Relaxed point defects in AuO4Sc2Li2Cl (R-3m)

Each is one defect in a periodic cell, named by the atoms that it adds and removes. Nearby atoms may have rearranged, and its site needn't be the most stable one. Unless it was free, the lattice is the bulk crystal's, which may come from another functional.

Au in place of one O atom (Au10Cl9Li18O35Sc18, charge -1), loosely relaxed in r2SCAN:
90
Lattice="-4.8143 -8.3387 0 4.8143 -8.3387 0 1.6048 -4.6326 14.0552" pbc="T T T"
Au -0.019 -11.227 0.005
Au 1.575 -8.386 0.032
Au 0.05 -5.619 0.019
Au 1.601 -2.811 0.006
Au 3.347 -10.884 0.103
Au -2.631 -4.819 0.055
Au 4.637 -8.61 1.123
O -1.644 -13.977 2.065
O -3.219 -11.236 2.062
O -0.032 -11.209 2.076
O 3.173 -11.195 2.15
O -1.609 -8.422 2.067
O 1.549 -8.444 2.094
O -0.018 -5.652 2.089
O 1.575 -13.998 2.351
Sc -0.03 -14.845 3.132
Sc 1.574 -12.156 3.091
Sc -1.636 -12.145 3.057
Sc -3.184 -9.396 3.094
Sc -0.039 -9.352 3.069
Sc -1.647 -6.576 3.102
Sc 1.575 -6.581 3.069
Sc -0.023 -3.799 3.097
Sc 3.109 -9.391 3.212
O 1.53 -15.944 4.166
O -0.087 -13.038 4.231
O 3.236 -13.022 4.239
O -1.647 -10.282 4.189
O 1.531 -10.288 4.231
O 4.812 -10.246 4.167
O -0.01 -7.514 4.207
O 3.196 -7.519 4.156
O 1.586 -4.722 4.19
Li 0.031 -16.754 5.478
Li -1.643 -13.89 5.525
Li -3.201 -11.165 5.53
Li -0.025 -11.169 5.513
Li 3.17 -11.239 5.548
Li -1.629 -8.414 5.526
Li 1.512 -8.362 5.549
Li -0.009 -5.601 5.492
Li 1.593 -13.896 5.562
Cl -0.008 -14.87 6.985
Cl -0.02 -9.301 7.039
Cl 3.186 -9.305 7.002
Cl -1.614 -6.523 6.994
Cl 1.589 -6.52 7.043
Cl -0.023 -3.747 6.992
Cl 1.589 -17.638 7.061
Cl -1.617 -12.079 7.065
Cl 1.587 -12.084 7.05
Li 1.5 -4.623 8.548
Li 1.628 -15.706 8.576
Li 0.03 -13.043 8.573
Li 3.224 -13.015 8.611
Li 4.779 -10.283 8.564
Li -1.576 -10.192 8.555
Li 1.56 -10.226 8.618
Li -0.044 -7.438 8.63
Li 3.249 -7.409 8.581
O -0.039 -16.647 9.849
O -1.556 -13.952 9.823
O -3.311 -11.142 9.769
O 0.088 -11.13 9.828
O 1.619 -13.906 9.89
O 3.199 -11.119 9.874
O 1.586 -8.339 9.897
O -1.578 -8.233 9.857
O -0.036 -5.555 9.861
Sc -1.608 -12.056 10.845
Sc 1.596 -17.601 10.886
Sc 0 -14.829 11.008
Sc 3.211 -14.812 11.021
Sc 1.602 -12.034 10.983
Sc 4.831 -12.048 11.006
Sc 3.199 -9.257 10.962
Sc 1.618 -6.447 10.972
Sc -0.003 -9.239 11.072
O -1.645 -10.207 11.625
O 1.625 -4.629 11.874
O 1.597 -15.78 11.997
O -0.005 -12.968 11.968
O 3.207 -12.958 12.037
O 1.633 -10.195 12.012
O 4.8 -10.16 11.972
O 3.202 -7.405 12.014
O 0.051 -7.302 12.06
Au -2.415 -11.497 13.591
Au -0.002 -12.985 14.041
Au 4.737 -10.212 14.039

Au in place of one O atom (Au10Cl9Li18O35Sc18, charge -3), loosely relaxed in r2SCAN:
90
Lattice="-4.8143 -8.3387 0 4.8143 -8.3387 0 1.6048 -4.6326 14.0552" pbc="T T T"
Au 1.023 -14.749 0.013
Au -0.037 -11.193 0.015
Au 1.594 -8.453 0.003
Au -1.627 -8.361 0.001
Au 0.013 -5.608 0.004
Au -2.437 -4.254 0.01
Au 4.73 -8.412 1.096
O -1.668 -13.903 2.083
O -3.212 -11.192 2.082
O -0.03 -11.164 2.13
O -1.601 -8.36 2.083
O 1.554 -8.387 2.094
O -0.007 -5.616 2.112
O 1.631 -13.866 2.461
O 3.128 -11.207 2.455
Sc -0.01 -14.771 3.086
Sc -1.648 -12.091 3.082
Sc -3.18 -9.342 3.088
Sc -0.036 -9.295 3.062
Sc -1.624 -6.506 3.144
Sc 1.585 -6.533 3.096
Sc -0.046 -3.754 3.105
Sc 1.559 -12.077 3.245
Sc 3.104 -9.367 3.165
O 3.242 -7.464 4.133
O 1.533 -15.885 4.176
O -1.653 -10.214 4.213
O 4.857 -10.16 4.179
O -0.003 -7.48 4.238
O 1.598 -4.682 4.232
O -0.14 -12.998 4.284
O 1.482 -10.145 4.299
O 3.304 -13.062 4.373
Li 0.007 -16.725 5.406
Li -1.614 -13.885 5.494
Li -3.221 -11.178 5.494
Li -0.084 -11.125 5.535
Li -1.618 -8.427 5.507
Li 1.458 -8.444 5.522
Li -0.033 -5.588 5.495
Li 1.61 -13.992 5.566
Li 3.243 -11.272 5.58
Cl -0.028 -14.891 7.014
Cl 1.576 -12.108 6.996
Cl -3.257 -9.322 6.982
Cl 3.188 -9.334 6.966
Cl -1.627 -6.554 7.027
Cl 1.59 -6.551 6.995
Cl -0.003 -3.764 7.04
Cl -1.638 -12.095 7.065
Cl -0.048 -9.33 7.098
Li 1.585 -15.852 8.574
Li 0.008 -13.024 8.615
Li 3.214 -13.015 8.605
Li 1.631 -10.28 8.599
Li 4.796 -10.268 8.601
Li -1.748 -10.224 8.575
Li 3.17 -7.508 8.603
Li -0.018 -7.411 8.574
Li 1.533 -4.702 8.599
O -1.73 -8.382 9.74
O -0.04 -16.745 9.826
O -1.59 -14.001 9.819
O 1.559 -13.95 9.834
O 0.059 -11.255 9.799
O -3.307 -11.177 9.775
O 3.174 -11.192 9.84
O 1.669 -8.449 9.783
O -0.058 -5.572 9.766
Sc 3.185 -14.91 10.916
Sc -0.025 -9.35 10.896
Sc 1.591 -17.68 10.951
Sc -0.02 -14.897 10.954
Sc -1.651 -12.126 10.96
Sc 1.581 -12.115 10.982
Sc 4.816 -12.133 10.978
Sc 3.182 -9.338 10.957
Sc 1.581 -6.533 10.998
O -0.04 -7.498 11.648
O -1.624 -10.27 11.68
O 1.579 -4.697 11.839
O 1.569 -15.814 11.965
O -0.025 -13.053 11.986
O 3.187 -13.061 11.982
O 1.59 -10.265 11.96
O 4.776 -10.26 11.974
O 3.214 -7.493 11.975
Au -1.556 -15.832 14.049
Au 4.741 -10.226 14.044
Au 0.54 -6.747 13.996

Au in place of one O atom (Au10Cl9Li18O35Sc18, charge -2, atomic moments summing to 0.8 μB), loosely relaxed in r2SCAN:
90
Lattice="-4.8143 -8.3387 0 4.8143 -8.3387 0 1.6048 -4.6326 14.0552" pbc="T T T"
Au -0.056 -11.206 0.021
Au 1.551 -8.437 -0.001
Au 0.023 -5.602 0.015
Au 2.395 -12.58 0.101
Au -0.044 -16.725 1.102
O -1.66 -13.934 2.076
O -3.214 -11.218 2.077
O -0.03 -11.185 2.112
O -1.586 -8.387 2.075
O 1.541 -8.41 2.083
O -0.009 -5.622 2.102
O 1.62 -13.897 2.391
O 3.144 -11.244 2.399
Sc -0.005 -14.791 3.119
Sc -1.644 -12.12 3.078
Sc -3.176 -9.36 3.077
Sc 3.115 -9.389 3.122
Sc -0.03 -9.318 3.085
Sc 1.588 -6.556 3.096
Sc -1.638 -6.534 3.126
Sc -0.04 -3.77 3.132
Sc 1.566 -12.109 3.215
O 3.232 -7.502 4.121
O 1.539 -15.902 4.164
O -1.655 -10.242 4.198
O 4.85 -10.171 4.162
O -0.004 -7.491 4.22
O 1.604 -4.712 4.223
O 3.27 -13.083 4.346
O -0.124 -13.013 4.272
O 1.515 -10.185 4.275
Li 0.002 -16.759 5.403
Li -1.639 -13.87 5.514
Li -3.202 -11.155 5.512
Li -0.062 -11.158 5.538
Li -1.637 -8.424 5.511
Li 1.509 -8.435 5.51
Li -0.037 -5.615 5.496
Li 1.649 -13.945 5.584
Li 3.184 -11.229 5.582
Cl 1.563 -17.657 7.008
Cl -0.024 -14.89 6.985
Cl 1.574 -12.104 7.039
Cl 3.189 -9.325 6.991
Cl -1.625 -6.558 7.04
Cl 1.588 -6.548 7.013
Cl -0.016 -3.758 7.013
Cl -1.637 -12.091 7.071
Cl -0.039 -9.326 7.062
Li 1.577 -15.821 8.572
Li -0.019 -13.063 8.598
Li 3.224 -13.027 8.599
Li 4.79 -10.277 8.586
Li -1.68 -10.218 8.569
Li 1.603 -10.245 8.601
Li 3.197 -7.483 8.586
Li -0.032 -7.448 8.569
Li 1.515 -4.676 8.569
O -0.039 -16.725 9.849
O -1.579 -13.988 9.825
O -3.298 -11.162 9.797
O 0.035 -11.21 9.823
O -1.689 -8.373 9.788
O 1.636 -8.429 9.813
O -0.064 -5.577 9.795
O 1.559 -13.951 9.855
O 3.174 -11.171 9.859
Sc 1.58 -17.668 10.941
Sc 3.182 -14.889 10.938
Sc -1.648 -12.116 10.944
Sc -0.025 -9.33 10.934
Sc -0.02 -14.884 10.976
Sc 1.576 -12.098 10.969
Sc 4.81 -12.118 10.989
Sc 3.179 -9.322 10.961
Sc 1.587 -6.521 10.964
O -0.031 -7.468 11.744
O -1.637 -10.256 11.754
O 1.583 -4.692 11.841
O 1.573 -15.818 11.991
O -0.023 -13.031 11.984
O 3.175 -13.039 11.986
O 1.588 -10.247 11.99
O 4.772 -10.246 11.984
O 3.201 -7.473 11.985
Au 2.616 -19.403 13.903
Au 0.516 -6.654 13.914
Au 4.717 -10.245 14.047
Au 0.005 -13.002 14.052
Au 3.247 -7.476 14.051

Au in place of one O atom (Au10Cl9Li18O35Sc18, charge -4, atomic moments summing to 0.7 μB), loosely relaxed in r2SCAN:
90
Lattice="-4.8143 -8.3387 0 4.8143 -8.3387 0 1.6048 -4.6326 14.0552" pbc="T T T"
Au -3.164 -11.176 0.007
Au -0.04 -11.19 0.005
Au -1.635 -8.38 0.009
Au 1.617 -8.447 0.007
Au 0.006 -5.61 0.007
Au -2.435 -4.256 0.009
Au 4.742 -8.398 1.228
O -1.659 -13.914 2.107
O -3.214 -11.192 2.113
O -0.04 -11.16 2.131
O -1.604 -8.372 2.109
O 1.558 -8.39 2.116
O -0.006 -5.619 2.128
O 1.612 -13.887 2.457
O 3.139 -11.196 2.456
Sc -0.009 -14.807 3.13
Sc -1.644 -12.097 3.102
Sc -3.203 -9.332 3.13
Sc -0.032 -9.303 3.087
Sc -1.632 -6.513 3.145
Sc 1.591 -6.542 3.107
Sc -0.047 -3.754 3.117
Sc 1.554 -12.077 3.211
Sc 3.133 -9.36 3.206
O 1.564 -15.871 4.25
O -1.641 -10.225 4.242
O 3.196 -7.446 4.218
O 1.596 -4.684 4.249
O -0.131 -12.973 4.31
O 1.466 -10.17 4.318
O 4.856 -10.198 4.254
O -0.007 -7.48 4.252
O 3.295 -13.068 4.371
Li 0.009 -16.723 5.445
Li 1.618 -13.982 5.546
Li -1.627 -13.898 5.486
Li -3.231 -11.177 5.49
Li -0.08 -11.135 5.51
Li -1.627 -8.419 5.499
Li 1.473 -8.426 5.511
Li -0.032 -5.594 5.482
Li 3.242 -11.27 5.557
Cl 1.558 -17.661 6.994
Cl -0.03 -14.884 7.02
Cl 1.578 -12.108 7.004
Cl 3.185 -9.333 6.978
Cl -1.63 -6.551 7.023
Cl 1.584 -6.548 7.019
Cl -0.011 -3.766 7.036
Cl -1.64 -12.098 7.07
Cl -0.045 -9.327 7.097
Li 1.583 -15.844 8.568
Li 0.007 -13.025 8.617
Li 3.208 -13.019 8.597
Li 1.631 -10.285 8.6
Li 4.794 -10.27 8.592
Li -1.747 -10.22 8.568
Li 3.173 -7.503 8.611
Li -0.037 -7.407 8.574
Li 1.522 -4.695 8.599
O -3.317 -11.161 9.745
O -1.739 -8.367 9.706
O -0.079 -5.569 9.742
O -0.045 -16.74 9.81
O -1.583 -14.005 9.808
O 1.557 -13.948 9.817
O 0.069 -11.258 9.781
O 3.172 -11.187 9.822
O 1.676 -8.451 9.773
Sc 1.588 -17.673 10.921
Sc -0.022 -14.895 10.946
Sc 3.183 -14.904 10.899
Sc -0.016 -9.35 10.871
Sc -1.644 -12.125 10.952
Sc 1.584 -12.117 10.973
Sc 4.812 -12.127 10.952
Sc 3.185 -9.337 10.95
Sc 1.583 -6.536 11.003
O -1.62 -10.254 11.626
O -0.05 -7.507 11.606
O 1.577 -4.689 11.765
O 1.569 -15.813 11.942
O 1.591 -10.265 11.944
O -0.016 -13.055 11.969
O 3.186 -13.055 11.962
O 4.779 -10.257 11.953
O 3.221 -7.497 11.962
Au 0.563 -6.679 13.937
Au 2.646 -19.445 13.975
Au 4.763 -10.254 14.048

Au in place of one Cl atom (Au10Cl8Li18O36Sc18, charge +2), relaxed in r2SCAN:
90
Lattice="-4.8143 -8.3387 0 4.8143 -8.3387 0 1.6048 -4.6326 14.0552" pbc="T T T"
Au -1.596 -13.897 0.013
Au -0.022 -11.117 0.013
Au 1.601 -8.366 0.006
Au -0.008 -5.566 0.003
Au -1.603 -2.808 0.015
Au 1.605 -2.811 0.026
O -0.002 -16.671 2.024
O 1.627 -13.912 2.023
O 1.597 -8.399 2.043
O -1.578 -8.348 2.024
O -0.006 -5.566 2.042
O -1.58 -13.901 2.052
O -3.198 -11.165 2.073
O -0.01 -11.13 2.062
O 3.264 -11.133 2.054
Sc -3.198 -9.264 2.935
Sc 1.599 -6.523 2.934
Sc 0.034 -14.819 3.033
Sc 1.632 -12.055 2.969
Sc 3.226 -9.276 3.01
Sc -1.601 -6.504 3.041
Sc -1.592 -12.073 3.103
Sc -0.012 -9.286 3.062
Sc 0.021 -3.74 3.085
O 1.602 -15.761 4.132
O 0.069 -12.942 4.148
O 3.229 -7.444 4.128
O 3.227 -12.99 4.163
O -1.653 -10.193 4.162
O 1.629 -10.211 4.169
O 4.838 -10.172 4.17
O -0.007 -7.441 4.152
O 1.627 -4.76 4.154
Li 2.934 -5.94 5.24
Li -0.017 -16.701 5.325
Li -3.228 -10.646 5.327
Li 1.709 -13.784 5.403
Li 0.278 -11.197 5.369
Li 3.246 -11.002 5.372
Li 0.019 -5.669 5.393
Li 1.554 -8.51 5.457
Li -1.58 -8.278 5.456
Cl 1.547 -17.355 7.031
Cl 3.204 -14.75 7.04
Cl -0.265 -14.193 7.027
Au -1.895 -12.462 7.023
Cl 1.884 -11.967 7.031
Cl -0.15 -9.548 7.029
Cl 3.29 -9.205 7.018
Cl 1.485 -6.696 7.033
Cl 0.584 -3.638 7.021
Li 1.668 -10.129 8.592
Li 4.857 -10.065 8.65
Li -0.12 -7.534 8.608
Li 1.687 -15.693 8.701
Li 3.216 -13.022 8.726
Li 0.427 -12.741 8.723
Li -1.785 -10.01 8.695
Li 3.106 -7.43 8.678
Li 1.419 -5.057 8.834
O -0.015 -16.673 9.9
O -1.725 -13.959 9.915
O 1.611 -13.88 9.894
O 0.019 -11.166 9.891
O -3.216 -11.062 9.901
O 3.209 -11.128 9.922
O 1.587 -8.361 9.909
O -1.633 -8.333 9.889
O -0.037 -5.573 9.93
Sc -0.038 -14.832 10.987
Sc -1.634 -12.06 10.954
Sc 4.805 -12.025 11.02
Sc -0.012 -9.293 10.995
Sc 3.196 -9.275 11.015
Sc 1.586 -17.596 11.088
Sc 3.194 -14.829 11.057
Sc 1.601 -12.043 11.107
Sc 1.578 -6.522 11.137
O 1.568 -15.727 12.019
O -0.043 -12.989 11.987
O 3.216 -12.975 12.025
O -1.607 -10.217 11.991
O 1.586 -10.184 12.018
O 4.794 -10.192 12.026
O -0.049 -7.461 12.029
O 3.209 -7.433 12.035
O 1.59 -4.622 12.005
Au -0.013 -12.987 14.033
Au 6.416 -12.966 14.041
Au -1.594 -10.206 14.035

Au in place of one Cl atom (Au10Cl8Li18O36Sc18, charge +1, atomic moments summing to 0.7 μB), loosely relaxed in r2SCAN:
90
Lattice="-4.8143 -8.3387 0 4.8143 -8.3387 0 1.6048 -4.6326 14.0552" pbc="T T T"
Au 0.001 -11.122 0.006
Au 3.204 -11.124 0.004
Au 1.606 -8.356 0.003
Au -0.003 -5.57 0
Au 3.207 -5.56 0.004
Au 1.604 -2.797 0.011
Au -0.006 -0.009 -0.001
O -0.011 -16.686 2.044
O -1.601 -13.897 2.046
O 1.62 -13.903 2.038
O 3.218 -11.115 2.049
O 1.611 -8.359 2.046
O -1.604 -8.332 2.04
O -0.009 -5.573 2.042
O -3.203 -11.132 2.053
O -0.007 -11.129 2.051
Sc 0.013 -14.824 3.017
Sc 1.613 -12.053 3.02
Sc -3.207 -9.264 3.011
Sc -0.008 -9.27 3.029
Sc 1.599 -6.499 3.009
Sc 0.003 -3.723 3.031
Sc -1.603 -12.054 3.081
Sc 3.211 -9.273 3.067
Sc -1.604 -6.49 3.072
O 1.595 -15.756 4.15
O 0.001 -7.429 4.149
O 0.021 -12.973 4.153
O 3.216 -12.97 4.155
O -1.625 -10.19 4.158
O 1.592 -10.197 4.155
O 4.824 -10.205 4.155
O 3.217 -7.411 4.151
O 1.604 -4.667 4.152
Li -1.674 -14.123 5.323
Li -3.328 -10.952 5.342
Li 0.174 -11.074 5.365
Li -0.002 -16.635 5.463
Li 1.603 -13.883 5.459
Li 3.26 -11.129 5.48
Li 1.568 -8.39 5.475
Li -1.602 -8.342 5.466
Li 0.01 -5.563 5.462
Cl 1.609 -17.595 7.033
Cl 3.206 -14.819 7.036
Cl -0.061 -14.707 7.033
Au -1.633 -12.132 7.034
Cl 1.623 -12.038 7.027
Cl -0.044 -9.35 7.031
Cl 3.224 -9.258 7.024
Cl 1.599 -6.501 7.029
Cl 0.118 -3.704 7.024
Li 1.576 -15.713 8.591
Li 3.258 -12.953 8.586
Li 1.611 -10.193 8.589
Li 4.83 -10.199 8.596
Li -0.018 -7.467 8.584
Li 3.205 -7.401 8.604
Li 0.222 -12.985 8.722
Li -1.645 -10.021 8.697
Li 1.441 -4.802 8.727
O 0.001 -16.671 9.906
O -1.63 -13.921 9.911
O 1.59 -13.902 9.907
O -3.219 -11.105 9.903
O 0.017 -11.14 9.9
O 3.216 -11.13 9.906
O -1.602 -8.354 9.904
O 1.591 -8.347 9.91
O 0.001 -5.557 9.908
Sc 1.596 -17.606 11.038
Sc -0.015 -14.837 11.035
Sc 3.205 -14.831 10.994
Sc -1.613 -12.053 10.975
Sc 1.611 -12.047 11.048
Sc 4.811 -12.04 11.038
Sc 0.003 -9.279 11.029
Sc 3.206 -9.27 10.986
Sc 1.598 -6.503 11.051
O 1.607 -15.749 12.014
O -0.013 -12.976 12.008
O 3.212 -12.99 12.015
O -1.608 -10.208 12.005
O 1.612 -10.193 12.015
O 4.802 -10.188 12.016
O -0.02 -7.424 12.015
O 3.202 -7.432 12.022
O 1.607 -4.633 12.012
Au -1.6 -10.204 14.048
Au -0.007 -12.975 14.051

Au in place of one Sc atom (Au10Cl9Li18O36Sc17, charge -2), loosely relaxed in r2SCAN:
90
Lattice="-4.8143 -8.3387 0 4.8143 -8.3387 0 1.6048 -4.6326 14.0552" pbc="T T T"
Au 3.208 -11.116 0.021
Au 1.603 -8.334 0.023
Au 4.806 -8.342 0.017
O 0.216 -10.994 1.932
O -1.605 -14.104 1.952
O 1.616 -13.902 1.999
O -3.361 -11.028 1.971
O -1.604 -8.326 1.998
O -0.007 -5.564 2.002
O -0.008 -16.69 2.062
O 3.213 -11.109 2.065
O 1.611 -8.334 2.069
Sc -0.012 -14.799 3.028
Sc 1.57 -12.05 3.045
Sc -3.183 -9.295 3.037
Sc -0.027 -9.292 3.042
Sc 0.042 -3.713 3.04
Sc 3.205 -9.265 3.054
Sc -1.604 -6.485 3.058
Sc 1.619 -6.436 3.051
Au -1.487 -12.041 3.701
O 1.625 -15.746 4.157
O 3.213 -12.986 4.153
O 1.602 -10.187 4.209
O 4.812 -10.189 4.201
O -0.009 -7.402 4.151
O 3.211 -7.412 4.207
O 0.322 -13.184 4.282
O -1.623 -9.845 4.282
O 1.319 -4.777 4.279
Li 0.019 -16.671 5.42
Li 1.657 -13.941 5.408
Li 3.218 -11.139 5.416
Li -1.623 -8.286 5.405
Li 1.589 -8.324 5.419
Li -0.031 -5.564 5.409
Li -1.605 -14.027 5.52
Li -3.304 -11.091 5.493
Li 0.101 -11.011 5.541
Cl 3.211 -14.82 7.044
Cl -1.605 -12.045 7.031
Cl 3.203 -9.265 7.012
Cl 1.6 -17.599 7.076
Cl 0.007 -14.834 7.088
Cl 1.615 -12.045 7.067
Cl 4.799 -12.047 7.085
Cl 0 -9.242 7.088
Cl 1.595 -6.49 7.078
Li 1.628 -15.746 8.545
Li -0.004 -12.949 8.536
Li -1.598 -10.213 8.537
Li 1.615 -10.192 8.544
Li 4.789 -10.178 8.534
Li 3.202 -7.435 8.542
Li 3.193 -12.977 8.569
Li -0.012 -7.398 8.577
Li 1.618 -4.623 8.558
O -0.018 -16.686 9.867
O -1.624 -13.89 9.891
O 1.61 -13.893 9.889
O -3.213 -11.133 9.887
O -0.011 -11.124 9.886
O 3.197 -11.121 9.89
O -1.604 -8.327 9.887
O 1.595 -8.337 9.893
O -0.011 -5.566 9.912
Sc 1.593 -17.606 10.966
Sc -0.013 -14.831 10.964
Sc 3.198 -14.826 11.017
Sc -1.617 -12.047 10.997
Sc 1.597 -12.047 10.989
Sc 4.805 -12.044 10.995
Sc -0.011 -9.266 10.983
Sc 3.203 -9.263 10.991
Sc 1.6 -6.489 11.006
O 1.576 -15.763 11.954
O -0.008 -12.981 11.971
O 3.2 -12.967 12.001
O -1.618 -10.188 11.972
O 1.592 -10.193 11.975
O 4.81 -10.181 11.962
O -0.006 -7.421 12
O 3.216 -7.417 11.974
O 1.594 -4.633 11.999
Au 1.651 -15.72 14.01
Au -0.008 -12.972 14.029
Au -1.608 -10.189 14.029
Au 1.599 -10.189 14.031
Au 4.811 -10.237 14.022
Au 3.18 -7.399 14.038

Au in place of one Sc atom (Au10Cl9Li18O36Sc17, charge -1, atomic moments summing to 1 μB), loosely relaxed in r2SCAN:
90
Lattice="-4.8143 -8.3387 0 4.8143 -8.3387 0 1.6048 -4.6326 14.0552" pbc="T T T"
Au 0.004 -16.674 0.013
Au -1.602 -13.878 0
Au -3.192 -11.128 0.004
Au 1.636 -8.291 0.012
Au -0.005 -5.563 0.013
Au -1.55 -2.782 0.015
O 0.384 -10.898 1.854
O -1.61 -13.953 2.03
O 1.61 -13.906 2.027
O -3.252 -11.1 2.036
O -1.609 -8.337 2.028
O 0.023 -16.669 2.06
O 3.292 -11.113 2.062
O 1.655 -8.278 2.061
O 0.005 -5.557 2.052
Sc 1.623 -12.025 3.004
Sc 0.03 -9.26 3.005
Sc 3.227 -9.261 3.05
Sc 0.005 -14.803 3.073
Au -1.541 -12.01 3.078
Sc -3.188 -9.274 3.079
Sc -1.6 -6.488 3.064
Sc 1.592 -6.449 3.135
Sc 0.03 -3.74 3.141
O 1.606 -15.746 4.159
O 0.133 -12.998 4.207
O 3.174 -12.979 4.161
O 1.63 -10.18 4.173
O 4.841 -10.188 4.193
O -1.557 -10.054 4.22
O -0.017 -7.441 4.162
O 3.229 -7.4 4.19
O 1.309 -4.81 4.374
Li 1.618 -13.865 5.447
Li -0.027 -11.115 5.427
Li -1.557 -8.376 5.447
Li -0.003 -16.659 5.478
Li -1.717 -13.874 5.482
Li -3.262 -11.198 5.492
Li 3.155 -11.12 5.476
Li 1.588 -8.372 5.476
Li -0.019 -5.584 5.518
Cl 1.595 -17.615 7.031
Cl -0.022 -14.816 7.03
Cl 3.187 -14.838 7.028
Cl -1.624 -12.049 7.013
Cl 1.582 -12.042 7.044
Cl 3.199 -9.27 7.023
Cl 4.775 -12.049 7.098
Cl -0.005 -9.28 7.054
Cl 1.585 -6.513 7.1
Li 1.577 -15.753 8.518
Li -0.011 -12.962 8.548
Li -1.61 -10.199 8.543
Li 4.787 -10.181 8.546
Li 3.161 -12.983 8.559
Li 1.61 -10.199 8.566
Li -0.035 -7.428 8.565
Li 3.206 -7.438 8.555
Li 1.593 -4.634 8.562
O -0.025 -16.688 9.871
O -1.621 -13.896 9.896
O 1.601 -13.887 9.883
O -3.217 -11.132 9.891
O -0.01 -11.125 9.902
O 3.192 -11.116 9.907
O 1.6 -8.351 9.911
O -1.597 -8.345 9.883
O -0.009 -5.568 9.908
Sc 1.593 -17.612 10.964
Sc -0.016 -14.828 10.967
Sc 3.203 -14.829 10.991
Sc 1.594 -12.051 11.004
Sc 4.802 -12.05 10.996
Sc -1.618 -12.05 11.002
Sc -0.012 -9.269 11.001
Sc 3.198 -9.268 11.012
Sc 1.594 -6.493 11.003
O 1.579 -15.764 11.93
O -0.012 -12.985 11.994
O 3.201 -12.975 12.005
O -1.624 -10.192 11.992
O 1.59 -10.199 12.011
O 4.815 -10.192 11.996
O -0.009 -7.418 12.009
O 3.212 -7.412 12.003
O 1.592 -4.638 12.01
Au 3.199 -18.537 14.044
Au 1.731 -15.673 13.951
Au -0.012 -12.98 14.047
